Relaxed structures: P-3m1 SrMg2N2(10-11) on F-43m BeSe(110)

3 cells of SrMg2N2(10-11) on 4 of BeSe(110), with [01-1-1] along [1-1-1]; the film is strained by +3.3% and −4.6% in the plane and +0.8% along its normal. The learned potential PET-MAD placed the film on the substrate, for up to three pairs of terminations. DFT then relaxed up to 6 Å on each side of the interface, with the rest of the substrate held and the rest of the film rigid, and the same atoms of each slab alone.

The interface (40 Be, 42 Mg, 42 N, 40 Se and 21 Sr atoms), relaxed in r2SCAN+rVV10:
185
Lattice="7.291 5.1555 0 -7.291 5.1555 0 0 0 51.2" pbc="T T F"
Se 0.002 1.208 6.863
Se -3.643 6.363 6.863
Se 0.002 6.363 6.863
Se 3.648 6.363 6.863
Be -1.821 2.209 7.411
Be 1.825 2.209 7.411
Be -1.821 7.365 7.411
Be 1.825 7.365 7.411
Be 0.003 0.011 8.741
Be -3.643 5.167 8.741
Be 0.003 5.167 8.741
Be 3.648 5.167 8.741
Se -5.467 3.871 8.803
Se -1.821 3.871 8.803
Se 1.824 3.871 8.803
Se 5.47 3.871 8.803
Se 0.001 1.28 10.611
Be -1.821 2.573 10.633
Be 1.824 2.573 10.633
Se -3.645 6.436 10.611
Se 0.001 6.436 10.611
Se 3.646 6.436 10.611
Be -1.821 7.729 10.633
Be 1.824 7.729 10.633
Be 0 0 12.432
Se -5.468 3.867 12.432
Se -1.823 3.867 12.432
Se 1.823 3.867 12.432
Se 5.468 3.867 12.432
Be -3.646 5.155 12.432
Be 0 5.155 12.432
Be 3.645 5.155 12.432
Se 0 1.289 14.255
Be -1.823 2.578 14.255
Be 1.823 2.578 14.255
Se -3.646 6.444 14.255
Se 0 6.444 14.255
Se 3.645 6.444 14.255
Be -1.823 7.733 14.255
Be 1.823 7.733 14.255
Be 0 0 16.078
Se -5.468 3.867 16.078
Se -1.823 3.867 16.078
Se 1.823 3.867 16.078
Se 5.468 3.867 16.078
Be -3.646 5.155 16.078
Be 0 5.155 16.078
Be 3.645 5.155 16.078
Se 0 1.289 17.9
Be -1.823 2.578 17.9
Be 1.823 2.578 17.9
Se -3.646 6.444 17.9
Se 0 6.444 17.9
Se 3.645 6.444 17.9
Be -1.823 7.733 17.9
Be 1.823 7.733 17.9
Se -5.47 3.867 19.726
Se -1.824 3.874 19.713
Se 1.798 3.873 19.725
Se 5.455 3.874 19.713
Be 3.621 5.148 19.705
Be -3.649 5.155 19.704
Be -0.004 10.3 19.687
Be -0.01 5.21 19.791
Se -0.013 1.303 21.515
Be -1.837 2.576 21.527
Se -3.662 6.489 21.525
Se 3.617 6.453 21.538
Be -1.77 7.712 21.517
Be 1.746 7.704 21.541
Be 1.791 2.622 21.576
Se -0.016 6.438 21.647
Be -3.663 4.862 22.929
Be -0.029 9.992 22.913
Be 3.606 4.844 22.992
Se -1.878 3.802 23.325
Se 1.795 3.82 23.437
Se -1.843 8.966 23.434
Se 1.8 9.007 23.465
Be -0.09 4.984 24.24
N -0.292 5.368 25.736
Mg -1.411 7.165 25.808
Mg -1.479 3.526 25.886
Mg 5.889 5.329 26.024
Sr 2.025 7.111 26.249
Sr -5.487 5.354 26.427
Sr 2.013 3.605 26.451
N -0.441 1.901 26.604
N -0.417 8.774 26.636
N 3.893 5.348 26.946
N -3.38 7.07 26.906
N -3.4 3.627 26.957
Mg -2.542 5.361 27.624
Mg -2.42 1.916 27.686
Mg 4.909 3.597 27.685
Mg 0.114 1.908 28.614
Mg 0.153 8.783 28.61
Mg 0.135 5.371 28.763
N 1.073 3.634 29.335
N -6.208 5.356 29.361
N 1.07 7.078 29.378
Sr -4.173 3.617 29.508
Sr 3.164 5.359 29.504
Sr -4.17 7.082 29.526
N -1.894 5.362 29.605
N -2.014 1.91 29.731
N -2.044 8.792 29.746
Mg -1.012 3.608 30.375
Mg 6.282 5.346 30.382
Mg -1.011 7.112 30.385
Mg 1.455 3.638 31.472
Mg -5.835 5.356 31.472
Mg 1.455 7.075 31.472
N 2.454 1.917 32.191
N -4.838 3.635 32.191
N 2.453 5.354 32.191
Sr 4.576 3.635 32.338
Sr -2.715 5.353 32.338
Sr 4.576 7.072 32.338
N -0.593 3.636 32.488
N 6.698 5.355 32.488
N -0.593 7.073 32.488
Mg 0.407 1.916 33.206
Mg 0.407 5.353 33.206
Mg 0.407 8.79 33.206
Mg -4.412 3.638 34.293
Mg 2.879 5.356 34.293
Mg -4.412 7.075 34.293
N 3.877 3.636 35.011
N -3.414 5.354 35.011
N 3.877 7.072 35.011
Sr -1.291 3.635 35.159
Sr 6 5.353 35.159
Sr -1.291 7.072 35.159
N 0.831 1.918 35.308
N 0.831 5.355 35.308
N 0.831 8.792 35.308
Mg 1.83 3.634 36.026
Mg -5.46 5.353 36.026
Mg 1.83 7.071 36.026
Mg 4.303 3.638 37.113
Mg -2.988 5.356 37.113
Mg 4.303 7.075 37.113
N -1.99 3.635 37.831
N 5.301 5.354 37.831
N -1.99 7.072 37.831
Sr 0.133 1.916 37.979
Sr 0.133 5.353 37.979
Sr 0.132 8.79 37.979
N 2.254 3.636 38.128
N -5.037 5.355 38.128
N 2.254 7.073 38.128
Mg -4.037 3.634 38.846
Mg 3.254 5.353 38.846
Mg -4.037 7.071 38.846
Mg -1.578 3.634 39.934
Mg 5.713 5.353 39.934
Mg -1.578 7.071 39.934
N -0.583 1.916 40.598
N -0.583 5.353 40.598
N -0.583 8.79 40.598
Sr 1.568 3.634 40.784
Sr -5.723 5.353 40.784
Sr 1.568 7.071 40.784
N -3.649 3.634 40.958
N 3.643 5.353 40.958
N -3.648 7.071 40.958
Mg -2.69 1.916 41.698
Mg 4.601 3.634 41.698
Mg -2.69 5.353 41.698
Mg -0.134 1.914 42.646
Mg -0.134 5.351 42.646
Mg -0.134 8.788 42.646
N 0.824 3.632 43.372
N -6.467 5.35 43.372
N 0.824 7.069 43.372
N -2.2 1.913 43.759
Sr -4.486 3.634 43.834
N 5.091 3.631 43.759
N -2.2 5.35 43.759
Sr 2.805 5.353 43.834
Sr -4.486 7.071 43.834
Mg -1.231 3.632 44.294
Mg 6.06 5.351 44.294
Mg -1.231 7.069 44.294

The strained slab of P-3m1 SrMg2N2(10-11) alone (42 Mg, 42 N and 21 Sr atoms), relaxed in r2SCAN+rVV10:
105
Lattice="7.291 5.1555 0 -7.291 5.1555 0 0 0 32" pbc="T T F"
Mg -1.414 3.688 6.879
Mg 5.879 5.407 6.88
Mg -1.414 7.124 6.88
N -0.446 1.97 7.411
Sr 1.841 3.689 7.361
Sr -5.442 5.407 7.355
N -0.446 5.406 7.412
Sr 1.842 7.125 7.36
N -0.446 8.843 7.41
N -3.46 3.689 7.79
N 3.831 5.407 7.791
N -3.46 7.124 7.79
Mg -2.497 1.97 8.51
Mg 4.793 3.688 8.51
Mg -2.496 5.406 8.511
Mg 0.054 1.969 9.472
Mg 0.054 5.407 9.474
Mg 0.054 8.845 9.472
N 1.031 3.688 10.186
N -6.261 5.407 10.188
N 1.031 7.126 10.186
Sr -4.2 3.689 10.379
Sr 3.093 5.407 10.38
Sr -4.2 7.125 10.379
N -2.041 1.97 10.552
N -2.04 5.407 10.552
N -2.041 8.844 10.552
Mg -1.054 3.688 11.224
Mg 6.237 5.407 11.224
Mg -1.054 7.126 11.224
Mg 1.409 3.691 12.315
Mg -5.882 5.409 12.315
Mg 1.409 7.128 12.315
N 2.407 1.97 13.034
N -4.884 3.688 13.034
N 2.407 5.407 13.034
Sr -2.761 1.969 13.181
Sr 4.53 3.687 13.181
Sr -2.761 5.406 13.181
N -0.639 3.689 13.33
N 6.652 5.408 13.33
N -0.639 7.126 13.33
Mg 0.361 1.969 14.049
Mg 0.361 5.406 14.049
Mg 0.361 8.843 14.049
Mg -4.458 3.691 15.136
Mg 2.833 5.409 15.136
Mg -4.458 7.128 15.136
N 3.831 3.688 15.854
N -3.46 5.407 15.854
N 3.831 7.125 15.854
Sr -1.337 3.687 16.002
Sr 5.954 5.406 16.002
Sr -1.337 7.124 16.002
N 0.784 1.971 16.151
N 0.784 5.408 16.151
N 0.784 8.845 16.151
Mg 1.784 3.687 16.869
Mg -5.507 5.406 16.869
Mg 1.784 7.124 16.869
Mg 4.257 3.691 17.956
Mg -3.034 5.409 17.956
Mg 4.257 7.128 17.956
N -2.036 3.688 18.674
N 5.255 5.407 18.674
N -2.036 7.125 18.674
Sr 0.086 1.969 18.822
Sr 0.086 5.406 18.822
Sr 0.086 8.843 18.822
N 2.208 3.689 18.971
N -5.083 5.408 18.971
N 2.208 7.126 18.971
Mg -4.083 3.687 19.689
Mg 3.208 5.406 19.689
Mg -4.083 7.124 19.689
Mg -1.624 3.687 20.777
Mg 5.667 5.406 20.777
Mg -1.624 7.124 20.777
N -0.629 1.968 21.441
N -0.629 5.405 21.441
N -0.629 8.842 21.441
Sr 1.521 3.687 21.627
Sr -5.769 5.405 21.627
Sr 1.521 7.124 21.627
N -3.695 3.687 21.8
N 3.596 5.406 21.8
N -3.695 7.124 21.8
Mg -2.736 1.968 22.541
Mg 4.555 3.687 22.541
Mg -2.736 5.405 22.541
Mg -0.18 1.967 23.489
Mg -0.18 5.404 23.489
Mg -0.18 8.841 23.489
N 0.778 3.684 24.215
N -6.513 5.403 24.215
N 0.778 7.121 24.215
N -2.246 1.966 24.602
N 5.045 3.684 24.602
N -2.246 5.403 24.602
Sr 2.759 1.968 24.677
Sr -4.532 3.687 24.677
Sr 2.759 5.405 24.677
Mg -1.277 3.685 25.137
Mg 6.014 5.403 25.137
Mg -1.277 7.122 25.137
